Relaxed structures from a DFT study of O on N's site in GaN (P63mc)

They can include metastable forms, forms that only their symmetry keeps from distorting, and reference structures, such as a clean host or a free molecule. Many lattices were held, and may come from another functional. Learned potentials proposed many of the starting structures, and made any amorphous part.

A supercell with the defect (36 Ga, 35 N and 1 O atoms, charge +1), relaxed in r2SCAN:
72
Lattice="-7.9599 2.7574 5.1846 7.9599 -2.7574 5.1846 4.7759 8.2721 5.1846" pbc="T T T"
N -0.001 1.839 1.951
Ga -1.591 0.929 2.587
Ga 1.591 0.93 2.586
N 6.365 -1.841 4.546
N -1.583 0.915 4.542
N 1.581 0.915 4.541
N 4.772 0.917 4.544
N -3.182 3.68 4.543
N 0.001 3.679 4.543
N 3.184 3.676 4.546
Ga 4.78 -0.918 5.185
Ga -3.186 1.846 5.185
Ga -0.001 1.848 5.191
Ga 3.187 1.84 5.184
Ga 6.366 1.834 5.184
Ga -1.589 4.591 5.185
Ga 1.591 4.595 5.184
Ga 4.776 4.589 5.182
Ga 3.18 7.354 5.182
N 4.773 -0.92 7.137
N -3.183 1.837 7.136
N -0.001 1.839 7.139
N 3.181 1.836 7.136
N 6.366 1.839 7.136
N -4.776 4.597 7.136
N -1.594 4.598 7.136
N 1.591 4.595 7.136
N 7.964 4.594 7.136
N 0.001 7.353 7.14
N 4.776 4.595 7.152
N 3.185 7.353 7.153
N 6.369 7.353 7.152
Ga 4.777 6.434 7.691
Ga -1.59 0.926 7.78
Ga 1.589 0.926 7.78
Ga 4.776 0.921 7.775
Ga 7.958 0.921 7.775
Ga -3.183 3.678 7.776
Ga -0.002 3.679 7.776
Ga 3.176 3.673 7.771
Ga 6.377 3.672 7.771
Ga 9.551 3.671 7.78
Ga -4.781 6.433 7.78
Ga -1.587 6.432 7.78
Ga 1.587 6.428 7.773
Ga 7.969 6.43 7.772
Ga 0.005 9.188 7.781
N 1.592 0.92 9.73
N 0 3.677 9.728
N 3.184 3.688 9.726
N 6.37 3.689 9.726
N 9.553 3.679 9.731
N -1.591 6.433 9.731
N 1.602 6.428 9.727
O 4.776 6.434 9.729
N 7.949 6.428 9.727
N -3.183 9.191 9.738
N 0.002 9.192 9.732
Ga -0.002 1.84 10.368
Ga 3.183 1.833 10.369
Ga 4.776 4.52 10.392
Ga 1.583 4.59 10.376
Ga 7.966 4.592 10.376
Ga -0.005 7.352 10.368
Ga 3.118 7.391 10.393
Ga 6.432 7.392 10.393
Ga -1.587 10.113 10.366
N 1.592 4.595 12.324
N 4.776 4.604 12.316
N 3.192 7.349 12.317
N 6.36 7.349 12.317
Ga 4.777 6.434 12.972

A supercell with the defect (36 Ga, 35 N and 1 O atoms, charge +1), relaxed in HSE06:
72
Lattice="-7.9599 2.7574 5.1846 7.9599 -2.7574 5.1846 4.7759 8.2721 5.1846" pbc="T T T"
N -0.001 1.839 1.952
Ga -1.591 0.929 2.586
Ga 1.591 0.929 2.586
N 6.365 -1.841 4.546
N -1.583 0.915 4.543
N 1.581 0.914 4.542
N 4.772 0.917 4.545
N -3.182 3.68 4.544
N 0.001 3.679 4.544
N 3.184 3.676 4.546
Ga 4.78 -0.917 5.184
Ga -3.187 1.846 5.184
Ga -0.001 1.847 5.19
Ga 3.188 1.841 5.184
Ga 6.366 1.834 5.183
Ga -1.589 4.59 5.185
Ga 1.591 4.595 5.184
Ga 4.776 4.589 5.179
Ga 3.18 7.355 5.18
N 4.773 -0.92 7.137
N -3.183 1.837 7.137
N -0.001 1.839 7.139
N 3.181 1.837 7.137
N 6.366 1.839 7.137
N -4.776 4.597 7.137
N -1.594 4.598 7.136
N 1.591 4.595 7.137
N 7.964 4.595 7.137
N 0.001 7.353 7.141
N 4.776 4.596 7.152
N 3.185 7.352 7.153
N 6.368 7.353 7.152
Ga 4.777 6.434 7.685
Ga -1.59 0.926 7.779
Ga 1.589 0.927 7.779
Ga 4.776 0.921 7.774
Ga 7.958 0.921 7.774
Ga -3.183 3.678 7.776
Ga -0.002 3.679 7.776
Ga 3.176 3.673 7.771
Ga 6.376 3.672 7.771
Ga 9.55 3.671 7.78
Ga -4.782 6.433 7.779
Ga -1.586 6.431 7.78
Ga 1.588 6.428 7.773
Ga 7.968 6.43 7.771
Ga 0.005 9.188 7.781
N 1.592 0.92 9.731
N 0 3.677 9.729
N 3.185 3.688 9.727
N 6.369 3.689 9.727
N 9.552 3.679 9.732
N -1.591 6.433 9.731
N 1.602 6.429 9.729
O 4.776 6.434 9.73
N 7.949 6.429 9.728
N -3.183 9.191 9.738
N 0.002 9.192 9.732
Ga -0.002 1.84 10.367
Ga 3.183 1.832 10.368
Ga 4.776 4.517 10.393
Ga 1.584 4.59 10.375
Ga 7.965 4.592 10.376
Ga -0.006 7.352 10.368
Ga 3.116 7.393 10.394
Ga 6.435 7.393 10.394
Ga -1.587 10.113 10.364
N 1.592 4.595 12.324
N 4.776 4.604 12.316
N 3.191 7.349 12.317
N 6.361 7.349 12.317
Ga 4.777 6.434 12.971

A supercell with the defect (36 Ga, 35 N and 1 O atoms, charge +1), relaxed in PBEsol:
72
Lattice="-7.9599 2.7574 5.1846 7.9599 -2.7574 5.1846 4.7759 8.2721 5.1846" pbc="T T T"
N -0.001 1.839 1.951
Ga -1.591 0.929 2.587
Ga 1.591 0.93 2.586
N 6.365 -1.841 4.546
N -1.583 0.916 4.542
N 1.581 0.916 4.541
N 4.773 0.917 4.544
N -3.182 3.68 4.543
N 0 3.679 4.543
N 3.184 3.676 4.546
Ga 4.78 -0.918 5.185
Ga -3.187 1.846 5.185
Ga -0.001 1.847 5.191
Ga 3.188 1.841 5.185
Ga 6.366 1.833 5.184
Ga -1.589 4.59 5.186
Ga 1.591 4.595 5.185
Ga 4.776 4.589 5.18
Ga 3.18 7.354 5.181
N 4.773 -0.92 7.137
N -3.183 1.837 7.136
N -0.001 1.839 7.139
N 3.182 1.837 7.136
N 6.366 1.839 7.137
N -4.776 4.597 7.136
N -1.594 4.598 7.136
N 1.591 4.595 7.136
N 7.964 4.594 7.136
N 0.001 7.353 7.141
N 4.776 4.595 7.151
N 3.184 7.353 7.151
N 6.369 7.353 7.151
Ga 4.777 6.435 7.687
Ga -1.589 0.927 7.78
Ga 1.59 0.927 7.78
Ga 4.776 0.921 7.775
Ga 7.958 0.921 7.775
Ga -3.183 3.678 7.776
Ga -0.002 3.68 7.777
Ga 3.176 3.673 7.771
Ga 6.377 3.672 7.771
Ga 9.55 3.671 7.781
Ga -4.781 6.433 7.78
Ga -1.586 6.432 7.78
Ga 1.588 6.428 7.773
Ga 7.969 6.43 7.772
Ga 0.005 9.188 7.781
N 1.592 0.92 9.73
N 0 3.677 9.729
N 3.183 3.687 9.726
N 6.37 3.688 9.726
N 9.552 3.678 9.731
N -1.591 6.433 9.73
N 1.601 6.428 9.727
O 4.776 6.434 9.729
N 7.95 6.428 9.726
N -3.183 9.191 9.737
N 0.002 9.192 9.732
Ga -0.003 1.839 10.368
Ga 3.183 1.832 10.369
Ga 4.776 4.517 10.394
Ga 1.583 4.59 10.376
Ga 7.965 4.592 10.376
Ga -0.006 7.352 10.369
Ga 3.116 7.392 10.394
Ga 6.435 7.393 10.394
Ga -1.588 10.113 10.365
N 1.592 4.595 12.324
N 4.776 4.603 12.317
N 3.191 7.349 12.317
N 6.361 7.349 12.317
Ga 4.777 6.435 12.971

A supercell with the defect (36 Ga, 35 N and 1 O atoms, charge +1), relaxed in RPBE:
72
Lattice="-7.9599 2.7574 5.1846 7.9599 -2.7574 5.1846 4.7759 8.2721 5.1846" pbc="T T T"
N -0.001 1.839 1.951
Ga -1.591 0.93 2.586
Ga 1.591 0.931 2.586
N 6.365 -1.841 4.546
N -1.583 0.917 4.541
N 1.58 0.916 4.54
N 4.772 0.917 4.543
N -3.182 3.68 4.543
N 0 3.679 4.543
N 3.184 3.676 4.546
Ga 4.779 -0.918 5.184
Ga -3.186 1.846 5.184
Ga -0.001 1.848 5.192
Ga 3.187 1.84 5.184
Ga 6.365 1.833 5.184
Ga -1.589 4.591 5.185
Ga 1.591 4.595 5.184
Ga 4.776 4.588 5.182
Ga 3.18 7.354 5.183
N 4.772 -0.92 7.136
N -3.182 1.837 7.136
N -0.001 1.839 7.139
N 3.181 1.836 7.136
N 6.366 1.838 7.136
N -4.775 4.597 7.136
N -1.594 4.599 7.135
N 1.591 4.595 7.136
N 7.965 4.594 7.136
N 0.001 7.353 7.141
N 4.777 4.594 7.152
N 3.183 7.353 7.153
N 6.37 7.354 7.152
Ga 4.778 6.435 7.686
Ga -1.589 0.926 7.78
Ga 1.589 0.926 7.78
Ga 4.776 0.921 7.774
Ga 7.958 0.921 7.774
Ga -3.183 3.678 7.776
Ga -0.002 3.68 7.777
Ga 3.176 3.673 7.771
Ga 6.378 3.672 7.771
Ga 9.551 3.671 7.781
Ga -4.781 6.433 7.78
Ga -1.587 6.432 7.781
Ga 1.587 6.427 7.773
Ga 7.97 6.43 7.771
Ga 0.005 9.188 7.782
N 1.592 0.92 9.731
N -0.001 3.677 9.728
N 3.183 3.688 9.725
N 6.37 3.688 9.725
N 9.553 3.678 9.731
N -1.591 6.432 9.731
N 1.601 6.427 9.727
O 4.776 6.434 9.729
N 7.95 6.427 9.726
N -3.183 9.191 9.739
N 0.003 9.192 9.732
Ga -0.003 1.839 10.368
Ga 3.183 1.833 10.369
Ga 4.776 4.516 10.394
Ga 1.583 4.589 10.377
Ga 7.965 4.592 10.377
Ga -0.006 7.351 10.369
Ga 3.115 7.393 10.395
Ga 6.435 7.393 10.394
Ga -1.587 10.113 10.366
N 1.592 4.595 12.324
N 4.776 4.605 12.318
N 3.192 7.349 12.318
N 6.361 7.349 12.318
Ga 4.777 6.435 12.973
